Relaxed structures from a DFT study of interstitial C next to interstitial C in C (Fd-3m)

They can include metastable forms, forms that only their symmetry keeps from distorting, and reference structures, such as a clean host or a free molecule. Many lattices were held, and may come from another functional. Learned potentials proposed many of the starting structures, and made any amorphous part.

A supercell with the defect (218 C atoms, charge -1, net moment 1 μB), relaxed in HSE06:
218
Lattice="0 0 10.6793 0 -10.6793 0 10.6793 0 0" pbc="T T T"
C 0.444 -10.234 0.447
C 9.333 -8.459 0.439
C 0.44 -6.673 0.446
C 7.56 -6.682 0.442
C 2.225 -4.884 0.444
C 5.785 -4.885 0.449
C 9.345 -4.898 0.442
C 0.449 -3.111 0.439
C 9.34 -1.333 0.444
C 7.551 -10.239 0.472
C 5.778 -8.455 0.494
C 2.218 -8.437 0.477
C 4.006 -6.649 0.472
C 4.008 -3.105 0.473
C 7.569 -3.117 0.459
C 2.227 -1.325 0.479
C 3.932 -10.158 0.641
C 5.851 -1.399 0.61
C 10.229 -9.345 1.332
C 1.325 -7.557 1.343
C 8.452 -7.567 1.333
C 3.115 -5.772 1.345
C 6.675 -5.785 1.333
C 10.232 -5.786 1.331
C 1.333 -4.002 1.332
C 8.459 -4.011 1.331
C 10.233 -2.225 1.329
C 8.457 -0.446 1.348
C 3.069 -9.299 1.443
C 6.676 -9.342 1.368
C 4.893 -7.548 1.366
C 4.896 -4.008 1.351
C 6.711 -2.26 1.421
C 3.112 -2.224 1.36
C 1.323 -0.442 1.354
C 4.893 -0.442 1.441
C 9.346 -10.235 2.225
C 0.438 -8.453 2.228
C 7.57 -8.452 2.235
C 2.22 -6.671 2.231
C 5.787 -6.667 2.233
C 9.345 -6.676 2.221
C 0.443 -4.898 2.219
C 4.004 -4.896 2.228
C 7.568 -4.899 2.221
C 2.22 -3.12 2.228
C 9.346 -3.119 2.219
C 0.437 -1.337 2.224
C 2.195 -10.225 2.272
C 5.79 -10.228 2.276
C 3.994 -8.427 2.276
C 5.793 -3.136 2.259
C 3.997 -1.341 2.273
C 7.585 -1.343 2.259
C 1.316 -9.345 3.137
C 4.893 -9.332 3.148
C 8.463 -9.343 3.116
C 3.111 -7.55 3.139
C 6.68 -7.558 3.118
C 10.235 -7.566 3.112
C 1.331 -5.791 3.111
C 4.896 -5.782 3.113
C 8.457 -5.786 3.108
C 3.111 -4.02 3.107
C 6.678 -4.019 3.122
C 10.231 -4.011 3.106
C 1.324 -2.233 3.109
C 4.893 -2.24 3.137
C 8.466 -2.23 3.12
C 3.099 -0.447 3.143
C 6.685 -0.446 3.141
C 10.231 -0.449 3.108
C 0.433 -10.239 4.002
C 3.999 -10.234 4.024
C 7.58 -10.232 4.008
C 2.22 -8.456 4.022
C 9.355 -8.454 4.001
C 5.791 -8.442 4.013
C 0.445 -6.681 4.004
C 4.004 -6.663 4.003
C 7.572 -6.67 3.999
C 2.219 -4.91 3.994
C 5.79 -4.902 3.995
C 9.344 -4.9 4
C 0.434 -3.126 3.993
C 3.999 -3.148 3.991
C 7.57 -3.123 4
C 2.209 -1.351 4.002
C 5.787 -1.341 4.018
C 9.348 -1.341 3.989
C 3.115 -9.35 4.911
C 6.689 -9.337 4.887
C 10.247 -9.348 4.892
C 1.337 -7.569 4.904
C 8.47 -7.56 4.881
C 4.898 -7.538 4.883
C 3.114 -5.794 4.887
C 6.68 -5.77 4.879
C 10.234 -5.793 4.89
C 1.321 -4.032 4.872
C 4.898 -4.028 4.878
C 8.453 -4.009 4.891
C 3.102 -2.279 4.854
C 6.685 -2.235 4.885
C 10.212 -2.235 4.872
C 1.307 -0.457 4.881
C 4.882 -0.449 4.903
C 8.477 -0.449 4.875
C 2.196 -3.161 5.748
C 3.982 -1.412 5.718
C 7.592 -1.336 5.748
C 2.204 -10.26 5.777
C 5.799 -10.221 5.777
C 9.365 -10.233 5.764
C 0.458 -8.461 5.794
C 4.011 -8.421 5.77
C 7.59 -8.435 5.763
C 2.226 -6.676 5.788
C 9.353 -6.677 5.781
C 5.8 -6.636 5.76
C 0.437 -4.91 5.778
C 4.003 -4.916 5.763
C 7.57 -4.894 5.781
C 5.791 -3.14 5.758
C 9.335 -3.125 5.778
C 0.397 -1.36 5.752
C 2.952 -0.649 6.549
C 8.496 -9.338 6.635
C 4.978 -9.203 6.614
C 6.724 -7.477 6.621
C 3.107 -4.049 6.631
C 1.219 -2.309 6.603
C 4.921 -2.26 6.631
C 6.718 -0.461 6.628
C 1.353 -9.358 6.693
C 3.124 -7.552 6.68
C 10.245 -7.567 6.677
C 1.331 -5.793 6.673
C 4.901 -5.775 6.672
C 8.468 -5.778 6.671
C 6.681 -4.008 6.672
C 10.211 -4.031 6.668
C 8.455 -2.228 6.668
C 10.228 -0.451 6.668
C 2.047 -1.478 7.435
C 7.622 -10.214 7.488
C 5.873 -8.307 7.462
C 0.395 -3.156 7.547
C 3.988 -3.176 7.492
C 5.905 -1.403 7.455
C 0.448 -10.243 7.569
C 9.356 -8.454 7.557
C 2.252 -8.44 7.586
C 0.448 -6.678 7.567
C 4.014 -6.662 7.574
C 7.587 -6.644 7.553
C 2.219 -4.908 7.557
C 5.788 -4.883 7.569
C 9.343 -4.906 7.562
C 7.576 -3.124 7.57
C 9.333 -1.335 7.566
C 3.761 -0.344 7.626
C 4.406 -9.85 7.783
C 6.71 -9.269 8.265
C 2.984 -2.332 8.272
C 8.454 -7.565 8.447
C 1.315 -4.022 8.447
C 6.674 -2.214 8.437
C 1.33 -0.476 8.433
C 5.614 -10.157 8.491
C 10.237 -9.346 8.456
C 3.165 -9.219 8.539
C 1.341 -7.56 8.462
C 4.931 -7.527 8.465
C 3.115 -5.778 8.46
C 6.684 -5.769 8.457
C 10.232 -5.792 8.453
C 4.88 -3.989 8.455
C 8.461 -4.011 8.452
C 10.221 -2.232 8.45
C 3.815 -1.232 8.548
C 8.439 -0.426 8.451
C 9.336 -10.233 9.343
C 0.451 -8.456 9.348
C 7.539 -8.466 9.321
C 9.342 -6.68 9.341
C 0.437 -4.901 9.342
C 4.005 -4.882 9.348
C 7.567 -4.886 9.346
C 2.214 -3.119 9.325
C 9.337 -3.114 9.345
C 0.442 -1.336 9.342
C 2.273 -10.226 9.364
C 4.017 -8.396 9.439
C 2.227 -6.664 9.359
C 5.795 -6.655 9.353
C 5.775 -3.081 9.355
C 7.533 -1.319 9.354
C 5.423 -10.576 9.772
C 4.356 -0.993 9.779
C 8.43 -9.354 10.226
C 1.343 -9.341 10.243
C 6.661 -7.577 10.234
C 10.231 -7.568 10.233
C 1.332 -5.778 10.236
C 4.897 -5.769 10.244
C 8.452 -5.787 10.232
C 3.12 -3.987 10.23
C 6.672 -3.993 10.236
C 10.232 -4.003 10.231
C 1.345 -2.213 10.228
C 8.444 -2.217 10.235
C 10.23 -0.444 10.232
C 3.119 -7.524 10.283
C 4.817 -9.345 10.424
C 4.964 -2.212 10.373
C 6.653 -0.506 10.367
C 3.127 -0.363 10.406
